Relaxed structures from a DFT study of O on Se's site in free-standing monolayer 2H-WSe2

They can include metastable forms and reference structures, such as a clean host or a free molecule. Learned potentials proposed many of the starting structures, and made any amorphous part.

A slab (OSe71W36, charge +2), relaxed in r2SCAN+rVV10:
108
Lattice="19.7951 0 0 -9.8975 17.143 0 0 0 19" pbc="T T F"
Se -0.002 1.902 7.696
Se 3.294 1.923 7.907
Se 16.504 1.917 7.901
Se 1.664 4.747 7.908
Se -1.66 4.755 7.904
Se 4.948 4.76 7.948
Se 14.839 4.761 7.946
Se -0.004 7.617 7.932
Se 9.894 13.325 7.946
Se -8.257 16.184 7.903
Se -4.951 16.186 7.932
Se 4.946 16.188 7.936
Se 8.262 16.19 7.9
Se 6.598 1.907 7.953
Se 9.894 1.905 7.966
Se 13.202 1.914 7.951
Se 8.248 4.767 7.968
Se 11.551 4.76 7.966
Se -3.296 7.611 7.951
Se 3.301 7.616 7.953
Se 6.604 7.615 7.968
Se 9.894 7.616 7.972
Se 13.196 7.623 7.966
Se -4.956 10.471 7.965
Se -1.651 10.478 7.957
Se 1.657 10.471 7.958
Se 4.949 10.471 7.966
Se 8.248 10.479 7.966
Se 11.551 10.473 7.966
Se -6.603 13.339 7.951
Se -3.297 13.33 7.957
Se -0.003 13.33 7.96
Se 3.302 13.336 7.956
Se 6.609 13.332 7.951
Se -1.65 16.197 7.958
Se 1.655 16.19 7.956
W 0.003 0.112 9.5
W -1.548 2.801 9.501
W 1.538 2.792 9.508
W 3.279 0.019 9.572
W 6.578 -0.001 9.616
W 13.209 0.01 9.615
W 16.518 0.013 9.572
W 4.93 2.853 9.607
W 8.239 2.863 9.631
W 11.552 2.853 9.63
W 14.879 2.853 9.604
W 0.007 5.686 9.572
W 3.288 5.699 9.607
W 6.585 5.706 9.632
W 9.904 5.707 9.638
W 13.203 5.716 9.629
W 16.5 5.69 9.604
W -4.936 8.559 9.629
W -1.645 8.564 9.615
W 1.639 8.553 9.616
W 4.95 8.559 9.631
W 8.247 8.579 9.638
W 11.543 8.569 9.637
W -6.601 11.444 9.629
W -3.306 11.424 9.627
W 0.007 11.42 9.624
W 3.301 11.435 9.627
W 6.597 11.434 9.63
W 9.903 11.431 9.629
W -4.953 14.291 9.615
W -1.652 14.295 9.624
W 1.648 14.284 9.624
W 4.965 14.289 9.615
W 8.262 14.314 9.603
W 11.529 14.301 9.604
W 0.007 17.139 9.627
O -0.008 1.898 10.539
Se 3.196 1.915 11.231
Se 16.604 1.911 11.231
Se -1.608 4.672 11.227
Se 1.608 4.666 11.231
Se -8.304 16.27 11.227
Se 8.307 16.279 11.23
Se 6.571 1.901 11.286
Se 9.895 1.901 11.294
Se 13.23 1.909 11.284
Se 4.921 4.744 11.285
Se 14.867 4.745 11.282
Se 8.241 4.762 11.301
Se 11.56 4.755 11.301
Se -3.279 7.588 11.285
Se -0.004 7.574 11.269
Se 3.283 7.595 11.286
Se 6.596 7.612 11.301
Se 9.894 7.616 11.304
Se 13.205 7.618 11.3
Se -4.952 10.473 11.294
Se -1.649 10.468 11.288
Se 1.653 10.461 11.288
Se 4.945 10.473 11.295
Se 8.248 10.49 11.301
Se 11.551 10.483 11.3
Se -3.305 13.338 11.288
Se -0.003 13.33 11.29
Se 3.31 13.345 11.289
Se -6.615 13.365 11.285
Se 6.62 13.359 11.284
Se 9.894 13.357 11.282
Se -4.989 16.207 11.269
Se -1.661 16.2 11.289
Se 1.666 16.193 11.289
Se 4.984 16.209 11.265

A slab (OSe71W36, charge +1, net moment 1 μB), relaxed in r2SCAN+rVV10:
108
Lattice="19.7951 0 0 -9.8975 17.143 0 0 0 19" pbc="T T F"
Se 0.001 1.902 7.691
Se 3.295 1.922 7.902
Se 16.502 1.919 7.9
Se -1.661 4.753 7.902
Se 1.663 4.751 7.903
Se 4.955 4.763 7.948
Se 14.84 4.763 7.948
Se 0 7.62 7.93
Se 9.898 13.323 7.947
Se -8.259 16.186 7.901
Se -4.947 16.187 7.933
Se 4.946 16.186 7.934
Se 8.261 16.186 7.901
Se 6.598 1.91 7.954
Se 9.897 1.906 7.969
Se 13.199 1.911 7.953
Se 8.248 4.764 7.972
Se 11.549 4.763 7.971
Se -3.299 7.615 7.952
Se 3.301 7.616 7.954
Se 6.603 7.619 7.972
Se 9.897 7.616 7.979
Se 13.194 7.621 7.972
Se -4.953 10.472 7.968
Se -1.653 10.477 7.958
Se 1.655 10.475 7.959
Se 4.952 10.471 7.968
Se 8.247 10.475 7.971
Se 11.549 10.474 7.972
Se -6.604 13.335 7.952
Se -3.298 13.332 7.959
Se 0 13.331 7.961
Se 3.3 13.333 7.959
Se 6.607 13.333 7.952
Se -1.65 16.194 7.959
Se 1.652 16.192 7.958
W 0.001 0.114 9.498
W -1.546 2.797 9.498
W 1.544 2.796 9.502
W 3.279 0.016 9.568
W 6.583 0.003 9.615
W 13.211 0.005 9.614
W 16.517 0.014 9.568
W 4.925 2.856 9.603
W 8.242 2.858 9.633
W 11.554 2.856 9.632
W 14.875 2.854 9.602
W 0.002 5.689 9.567
W 3.29 5.694 9.603
W 6.589 5.71 9.633
W 9.9 5.708 9.643
W 13.206 5.712 9.632
W 16.505 5.693 9.602
W -4.941 8.561 9.631
W -1.643 8.56 9.614
W 1.642 8.558 9.614
W 4.945 8.561 9.632
W 8.249 8.574 9.642
W 11.546 8.572 9.642
W -6.599 11.44 9.632
W -3.303 11.428 9.628
W 0.002 11.421 9.625
W 3.303 11.43 9.628
W 6.599 11.437 9.632
W 9.898 11.432 9.632
W -4.957 14.292 9.614
W -1.65 14.29 9.625
W 1.65 14.288 9.625
W 4.961 14.291 9.614
W 8.263 14.308 9.602
W 11.532 14.306 9.602
W 0.002 17.14 9.628
O -0.003 1.9 10.534
Se 3.195 1.914 11.225
Se 16.602 1.912 11.224
Se -1.606 4.671 11.222
Se 1.607 4.669 11.223
Se -8.305 16.275 11.222
Se 8.306 16.275 11.223
Se 6.567 1.904 11.283
Se 9.898 1.9 11.296
Se 13.231 1.906 11.282
Se 4.923 4.745 11.282
Se 14.872 4.745 11.28
Se 8.239 4.758 11.303
Se 11.559 4.756 11.303
Se -3.279 7.59 11.282
Se -0.001 7.575 11.265
Se 3.281 7.591 11.283
Se 6.592 7.614 11.303
Se 9.898 7.616 11.309
Se 13.205 7.616 11.302
Se -4.948 10.474 11.295
Se -1.649 10.465 11.287
Se 1.651 10.463 11.287
Se 4.948 10.474 11.295
Se 8.246 10.487 11.303
Se 11.55 10.486 11.302
Se -3.307 13.341 11.287
Se 0 13.33 11.29
Se 3.309 13.343 11.287
Se -6.616 13.364 11.283
Se 6.618 13.363 11.283
Se 9.897 13.359 11.281
Se -4.987 16.209 11.264
Se -1.663 16.197 11.288
Se 1.664 16.195 11.288
Se 4.986 16.209 11.263

A slab (OSe71W36), relaxed in r2SCAN+rVV10:
108
Lattice="19.7951 0 0 -9.8975 17.143 0 0 0 19" pbc="T T F"
Se 0.001 1.904 7.697
Se 3.296 1.919 7.905
Se 16.5 1.918 7.905
Se -1.66 4.751 7.905
Se 1.661 4.751 7.905
Se 4.955 4.765 7.948
Se 14.841 4.764 7.948
Se 0 7.62 7.934
Se 9.898 13.326 7.948
Se -8.262 16.186 7.906
Se -4.947 16.189 7.934
Se 4.947 16.189 7.934
Se 8.263 16.186 7.905
Se 6.595 1.909 7.954
Se 9.898 1.908 7.967
Se 13.201 1.909 7.954
Se 8.249 4.762 7.97
Se 11.546 4.762 7.969
Se -3.301 7.613 7.954
Se 3.302 7.613 7.954
Se 6.6 7.619 7.97
Se 9.898 7.618 7.974
Se 13.196 7.619 7.969
Se -4.952 10.474 7.967
Se -1.651 10.474 7.959
Se 1.652 10.474 7.959
Se 4.953 10.474 7.966
Se 8.249 10.474 7.97
Se 11.547 10.474 7.97
Se -6.604 13.334 7.954
Se -3.301 13.332 7.959
Se 0 13.333 7.96
Se 3.302 13.332 7.959
Se 6.605 13.334 7.954
Se -1.649 16.192 7.959
Se 1.65 16.192 7.959
W 0.001 0.117 9.503
W -1.547 2.798 9.503
W 1.548 2.798 9.503
W 3.278 0.012 9.57
W 6.585 0.003 9.614
W 9.898 0.001 9.626
W 13.21 0.003 9.614
W 16.518 0.012 9.57
W 4.924 2.859 9.604
W 8.24 2.855 9.629
W 11.556 2.855 9.629
W 14.872 2.859 9.604
W 0.001 5.689 9.57
W 3.289 5.691 9.604
W 6.593 5.71 9.63
W 9.898 5.712 9.638
W 13.203 5.71 9.629
W 16.507 5.691 9.603
W -4.943 8.564 9.629
W -1.645 8.558 9.614
W 1.646 8.558 9.614
W 4.944 8.564 9.629
W 8.247 8.572 9.638
W 11.549 8.571 9.638
W -6.601 11.436 9.63
W -3.3 11.427 9.626
W 0 11.425 9.623
W 3.301 11.427 9.626
W 6.602 11.436 9.629
W 9.898 11.435 9.63
W -4.958 14.295 9.614
W -1.652 14.287 9.623
W 1.653 14.287 9.623
W 4.959 14.295 9.614
W 8.263 14.306 9.604
W 11.533 14.306 9.604
O 0.001 1.904 10.537
Se 3.199 1.912 11.225
Se 16.597 1.912 11.226
Se -1.605 4.67 11.225
Se 1.606 4.67 11.225
Se -8.305 16.274 11.226
Se 8.305 16.273 11.226
Se 6.567 1.905 11.28
Se 9.898 1.904 11.292
Se 13.23 1.905 11.28
Se 4.926 4.748 11.28
Se 14.87 4.748 11.28
Se 8.241 4.757 11.297
Se 11.555 4.757 11.297
Se -3.283 7.59 11.28
Se 0 7.577 11.264
Se 3.284 7.59 11.28
Se 6.591 7.614 11.297
Se 9.898 7.618 11.303
Se 13.205 7.614 11.297
Se -4.948 10.476 11.292
Se -1.648 10.463 11.284
Se 1.649 10.463 11.284
Se 4.949 10.476 11.292
Se 8.248 10.484 11.297
Se 11.548 10.484 11.297
Se -3.309 13.34 11.284
Se 0 13.333 11.287
Se 3.309 13.34 11.284
Se -6.614 13.361 11.28
Se 6.615 13.361 11.28
Se 9.898 13.359 11.28
Se -4.984 16.211 11.264
Se -1.66 16.195 11.284
Se 1.661 16.195 11.284
Se 4.985 16.211 11.264

A slab (OSe71W36), relaxed in HSE06:
108
Lattice="19.7233 0 0 -9.8616 17.0809 0 0 0 19" pbc="T T F"
Se 0 1.898 7.703
Se 3.283 1.913 7.904
Se 16.44 1.912 7.904
Se -1.654 4.734 7.905
Se 1.654 4.734 7.905
Se 4.938 4.749 7.947
Se 14.786 4.749 7.948
Se 0 7.595 7.934
Se 9.861 13.277 7.947
Se -8.232 16.129 7.904
Se -4.928 16.13 7.932
Se 4.928 16.13 7.934
Se 8.233 16.127 7.905
Se 6.572 1.903 7.953
Se 9.862 1.902 7.967
Se 13.152 1.902 7.954
Se 8.22 4.746 7.971
Se 11.504 4.746 7.971
Se -3.29 7.586 7.954
Se 3.29 7.587 7.954
Se 6.577 7.592 7.971
Se 9.862 7.591 7.977
Se 13.147 7.592 7.971
Se -4.934 10.436 7.967
Se -1.645 10.437 7.959
Se 1.646 10.438 7.96
Se 4.934 10.436 7.968
Se 8.218 10.436 7.971
Se 11.505 10.436 7.971
Se -6.58 13.285 7.953
Se -3.289 13.283 7.959
Se 0 13.285 7.961
Se 3.289 13.284 7.96
Se 6.58 13.285 7.954
Se -1.643 16.134 7.959
Se 1.643 16.134 7.96
W 0.001 0.115 9.5
W -1.544 2.789 9.501
W 1.544 2.789 9.501
W 3.267 0.012 9.564
W 6.561 0.003 9.609
W 9.861 0.002 9.622
W 13.162 0.003 9.61
W 16.457 0.012 9.566
W 8.21 2.845 9.625
W 11.513 2.845 9.626
W 14.818 2.849 9.599
W 4.907 2.85 9.598
W 0 5.67 9.566
W 3.278 5.671 9.598
W 6.569 5.69 9.626
W 9.862 5.692 9.635
W 13.155 5.69 9.626
W 16.446 5.671 9.599
W -4.926 8.534 9.626
W -1.64 8.527 9.61
W 1.64 8.528 9.61
W 4.926 8.534 9.626
W 8.217 8.541 9.635
W 11.507 8.541 9.635
W -6.577 11.395 9.625
W -3.289 11.386 9.622
W 0 11.384 9.62
W 3.289 11.386 9.623
W 6.578 11.394 9.626
W 9.862 11.394 9.626
W -4.94 14.243 9.609
W -1.646 14.236 9.619
W 1.646 14.236 9.62
W 4.94 14.243 9.61
W 8.233 14.253 9.599
W 11.491 14.254 9.598
O 0.001 1.898 10.526
Se 3.19 1.905 11.216
Se 16.534 1.905 11.217
Se -1.601 4.657 11.217
Se 1.601 4.656 11.217
Se -8.272 16.213 11.216
Se 8.274 16.213 11.217
Se 6.542 1.898 11.271
Se 9.862 1.897 11.284
Se 13.182 1.898 11.271
Se 4.908 4.731 11.271
Se 8.21 4.74 11.29
Se 11.513 4.74 11.29
Se 14.816 4.731 11.272
Se -3.271 7.563 11.272
Se 0 7.551 11.256
Se 3.272 7.563 11.271
Se 6.567 7.587 11.29
Se 9.862 7.591 11.297
Se 13.157 7.587 11.29
Se -4.93 10.439 11.284
Se -1.642 10.425 11.276
Se 1.642 10.426 11.276
Se 4.931 10.438 11.285
Se 8.218 10.447 11.291
Se 11.506 10.448 11.29
Se -6.591 13.313 11.271
Se -3.298 13.292 11.276
Se 0 13.285 11.279
Se 3.297 13.293 11.277
Se 6.591 13.313 11.272
Se 9.862 13.311 11.271
Se -1.656 16.137 11.276
Se 1.655 16.137 11.276
Se -4.966 16.152 11.255
Se 4.966 16.152 11.255

A slab (OSe71W36, charge -1, net moment 1 μB), relaxed in r2SCAN+rVV10:
108
Lattice="19.7951 0 0 -9.8975 17.143 0 0 0 19" pbc="T T F"
Se -0.001 1.904 7.69
Se 3.298 1.919 7.907
Se 16.497 1.919 7.905
Se -1.662 4.752 7.905
Se 1.663 4.755 7.907
Se 0 7.623 7.938
Se -8.262 16.184 7.907
Se -4.946 16.188 7.94
Se 4.944 16.187 7.938
Se 8.26 16.182 7.906
Se 6.597 1.909 7.959
Se 9.897 1.908 7.975
Se 13.198 1.909 7.959
Se 4.957 4.766 7.953
Se 8.251 4.762 7.979
Se 11.545 4.763 7.979
Se 14.839 4.765 7.956
Se -3.303 7.615 7.959
Se 3.302 7.615 7.958
Se 6.602 7.62 7.979
Se 9.897 7.618 7.984
Se 13.195 7.619 7.98
Se -4.953 10.474 7.975
Se -1.652 10.475 7.967
Se 1.651 10.476 7.966
Se 4.952 10.473 7.976
Se 8.248 10.472 7.979
Se 11.548 10.473 7.98
Se -6.603 13.332 7.959
Se -3.3 13.332 7.967
Se -0.001 13.333 7.967
Se 3.3 13.331 7.966
Se 6.603 13.332 7.958
Se 9.897 13.323 7.954
Se -1.649 16.191 7.966
Se 1.649 16.192 7.967
W -0.001 0.12 9.497
W -1.547 2.797 9.497
W 1.544 2.796 9.497
W 3.274 0.013 9.569
W 6.586 0.004 9.617
W 9.896 0.001 9.631
W 13.21 0.005 9.617
W 16.515 0.012 9.568
W 4.927 2.86 9.605
W 8.238 2.854 9.635
W 11.557 2.853 9.635
W 14.871 2.854 9.605
W -3.285 5.693 9.605
W -0.003 5.689 9.568
W 3.291 5.695 9.604
W 6.592 5.71 9.635
W 9.898 5.714 9.645
W 13.201 5.711 9.635
W -4.941 8.565 9.635
W -1.648 8.556 9.617
W 1.648 8.558 9.617
W 4.941 8.562 9.635
W 8.249 8.57 9.645
W 11.547 8.57 9.646
W -6.6 11.437 9.635
W -3.302 11.428 9.631
W 0 11.427 9.628
W 3.298 11.428 9.631
W 6.602 11.439 9.635
W 9.897 11.435 9.635
W -4.959 14.293 9.617
W -1.651 14.286 9.628
W 1.65 14.285 9.628
W 4.96 14.293 9.616
W 8.259 14.303 9.604
W 11.534 14.304 9.606
O -0.002 1.904 10.529
Se 3.196 1.914 11.219
Se 16.6 1.912 11.221
Se -1.605 4.666 11.221
Se 1.607 4.669 11.217
Se -8.309 16.276 11.22
Se 8.306 16.274 11.218
Se 6.565 1.904 11.282
Se 9.897 1.903 11.295
Se 13.231 1.903 11.282
Se 4.923 4.748 11.28
Se 14.872 4.746 11.277
Se 8.24 4.755 11.301
Se 11.556 4.756 11.301
Se -3.282 7.589 11.282
Se 0 7.575 11.262
Se 3.282 7.589 11.282
Se 6.59 7.614 11.301
Se 9.897 7.618 11.31
Se 13.206 7.614 11.301
Se -4.948 10.476 11.296
Se -1.648 10.462 11.285
Se 1.647 10.463 11.286
Se 4.947 10.476 11.293
Se 8.247 10.485 11.301
Se 11.548 10.486 11.301
Se -3.31 13.341 11.286
Se -0.001 13.333 11.291
Se 3.309 13.341 11.285
Se -6.615 13.362 11.282
Se 6.615 13.362 11.282
Se 9.896 13.362 11.279
Se -4.989 16.213 11.262
Se -1.662 16.194 11.287
Se 1.662 16.195 11.285
Se 4.986 16.211 11.262

A slab (OSe71W36, charge -2), relaxed in r2SCAN+rVV10:
108
Lattice="19.7951 0 0 -9.8975 17.143 0 0 0 19" pbc="T T F"
Se 0 1.906 7.682
Se 3.302 1.922 7.909
Se 16.494 1.922 7.909
Se -1.664 4.756 7.908
Se 1.665 4.756 7.909
Se 0 7.626 7.943
Se -8.261 16.182 7.908
Se -4.943 16.188 7.942
Se 4.943 16.188 7.942
Se 8.262 16.182 7.908
Se 6.599 1.91 7.954
Se 9.898 1.911 7.983
Se 13.197 1.91 7.954
Se 4.957 4.767 7.96
Se 8.252 4.764 7.986
Se 11.544 4.764 7.986
Se 14.839 4.768 7.96
Se -3.302 7.618 7.954
Se 3.303 7.618 7.954
Se 6.602 7.623 7.987
Se 9.898 7.62 7.982
Se 13.194 7.623 7.987
Se -4.953 10.475 7.982
Se -1.65 10.477 7.972
Se 1.651 10.476 7.972
Se 4.954 10.475 7.982
Se 8.247 10.474 7.986
Se 11.549 10.474 7.986
Se -6.602 13.333 7.954
Se -3.3 13.334 7.972
Se 0 13.334 7.963
Se 3.3 13.334 7.972
Se 6.602 13.333 7.954
Se 9.898 13.326 7.961
Se -1.649 16.192 7.972
Se 1.65 16.192 7.972
W 0 0.13 9.493
W -1.537 2.793 9.493
W 1.538 2.793 9.493
W 3.278 0.013 9.567
W 6.586 0.016 9.618
W 9.898 0.001 9.633
W 13.21 0.016 9.618
W 16.517 0.013 9.567
W 4.938 2.853 9.606
W 8.229 2.85 9.638
W 11.567 2.85 9.637
W 14.858 2.853 9.606
W -3.288 5.708 9.606
W 0 5.689 9.567
W 3.289 5.708 9.606
W 6.593 5.712 9.638
W 9.898 5.726 9.649
W 13.203 5.712 9.638
W -4.931 8.561 9.637
W -1.656 8.554 9.618
W 1.657 8.554 9.618
W 4.932 8.56 9.638
W 8.258 8.568 9.649
W 11.538 8.568 9.649
W -3.299 11.429 9.633
W 0.001 11.438 9.63
W 3.3 11.429 9.633
W 9.898 11.436 9.638
W -6.6 11.451 9.638
W 6.601 11.451 9.638
W -8.249 14.3 9.606
W -4.968 14.291 9.618
W -1.641 14.282 9.63
W 1.642 14.282 9.63
W 4.969 14.291 9.618
W 8.249 14.3 9.606
O 0 1.906 10.529
Se 3.196 1.917 11.214
Se 16.6 1.917 11.213
Se -1.607 4.667 11.214
Se 1.608 4.667 11.214
Se -8.309 16.276 11.214
Se 8.31 16.276 11.214
Se 6.564 1.905 11.29
Se 9.898 1.905 11.292
Se 13.232 1.905 11.29
Se 4.922 4.747 11.276
Se 14.874 4.747 11.276
Se 8.241 4.756 11.3
Se 11.555 4.756 11.3
Se -3.28 7.591 11.29
Se 0 7.575 11.258
Se 3.281 7.591 11.29
Se 6.589 7.617 11.299
Se 9.898 7.62 11.318
Se 13.207 7.617 11.299
Se -4.948 10.478 11.293
Se -1.646 10.463 11.284
Se 1.647 10.463 11.284
Se 4.949 10.478 11.293
Se 8.246 10.488 11.3
Se 11.55 10.488 11.3
Se -3.31 13.345 11.283
Se 0 13.334 11.298
Se 3.311 13.345 11.283
Se -6.614 13.365 11.29
Se 6.615 13.365 11.29
Se 9.898 13.366 11.276
Se -4.987 16.214 11.259
Se -1.663 16.196 11.284
Se 1.664 16.196 11.283
Se 4.988 16.214 11.259

A slab (OSe71W36), relaxed in rev-vdW-DF2:
108
Lattice="19.8263 0 0 -9.9132 17.1701 0 0 0 19" pbc="T T F"
Se 0 1.908 7.679
Se 3.303 1.922 7.886
Se 6.607 1.913 7.937
Se 13.22 1.913 7.937
Se 16.524 1.922 7.886
Se -1.664 4.761 7.886
Se 1.664 4.761 7.886
Se 4.964 4.774 7.931
Se 14.863 4.774 7.931
Se -3.308 7.627 7.937
Se 0 7.636 7.916
Se 3.308 7.627 7.937
Se -1.654 10.493 7.943
Se 1.654 10.493 7.943
Se 9.913 13.346 7.931
Se -6.614 13.354 7.938
Se -3.306 13.353 7.943
Se 0 13.355 7.945
Se 3.306 13.353 7.943
Se 6.614 13.354 7.937
Se -8.274 16.21 7.887
Se -4.953 16.214 7.916
Se -1.652 16.218 7.943
Se 1.651 16.218 7.943
Se 4.953 16.214 7.916
Se 8.274 16.21 7.886
Se 9.913 1.912 7.951
Se 8.263 4.771 7.955
Se 11.563 4.771 7.955
Se 6.611 7.632 7.955
Se 9.913 7.631 7.961
Se 13.215 7.632 7.955
Se -4.96 10.491 7.951
Se 4.96 10.491 7.951
Se 8.262 10.49 7.955
Se 11.565 10.49 7.955
W 0 0.115 9.5
W -1.552 2.804 9.5
W 1.552 2.804 9.5
W 3.284 0.012 9.567
W 6.596 0.003 9.613
W 9.913 0.002 9.627
W 13.23 0.003 9.613
W 16.542 0.012 9.567
W 4.933 2.864 9.602
W 8.253 2.86 9.63
W 11.574 2.86 9.63
W 14.894 2.864 9.602
W 0 5.7 9.567
W 3.294 5.701 9.602
W 6.603 5.72 9.63
W 9.913 5.722 9.64
W 13.223 5.72 9.63
W 16.532 5.701 9.602
W -4.952 8.579 9.63
W -1.648 8.572 9.613
W 1.649 8.572 9.613
W 4.951 8.579 9.63
W 8.26 8.586 9.64
W 11.567 8.586 9.64
W -3.306 11.446 9.627
W 0 11.444 9.624
W 3.306 11.446 9.626
W -6.612 11.454 9.63
W 6.612 11.454 9.63
W 9.913 11.453 9.63
W -4.966 14.318 9.613
W -1.655 14.31 9.624
W 1.655 14.31 9.624
W 4.966 14.318 9.613
W 8.275 14.328 9.602
W 11.552 14.328 9.602
O 0 1.908 10.541
Se 3.205 1.916 11.238
Se 16.622 1.916 11.238
Se -1.609 4.679 11.238
Se 1.609 4.679 11.238
Se -8.318 16.299 11.238
Se 8.318 16.299 11.238
Se 6.576 1.908 11.296
Se 9.913 1.907 11.309
Se 13.251 1.908 11.295
Se 4.933 4.756 11.295
Se 8.253 4.765 11.315
Se 11.574 4.765 11.315
Se 14.893 4.756 11.294
Se -3.288 7.602 11.295
Se 0 7.589 11.278
Se 3.288 7.603 11.295
Se 6.6 7.627 11.315
Se 9.913 7.631 11.321
Se 13.226 7.626 11.315
Se -4.956 10.493 11.309
Se -1.651 10.48 11.3
Se 1.651 10.48 11.3
Se 4.956 10.493 11.309
Se 8.261 10.502 11.315
Se 11.565 10.502 11.315
Se -6.625 13.383 11.296
Se -3.315 13.362 11.301
Se 0 13.355 11.304
Se 3.315 13.362 11.3
Se 6.625 13.383 11.295
Se 9.913 13.382 11.295
Se -4.993 16.237 11.279
Se -1.664 16.221 11.301
Se 1.664 16.221 11.3
Se 4.993 16.237 11.278
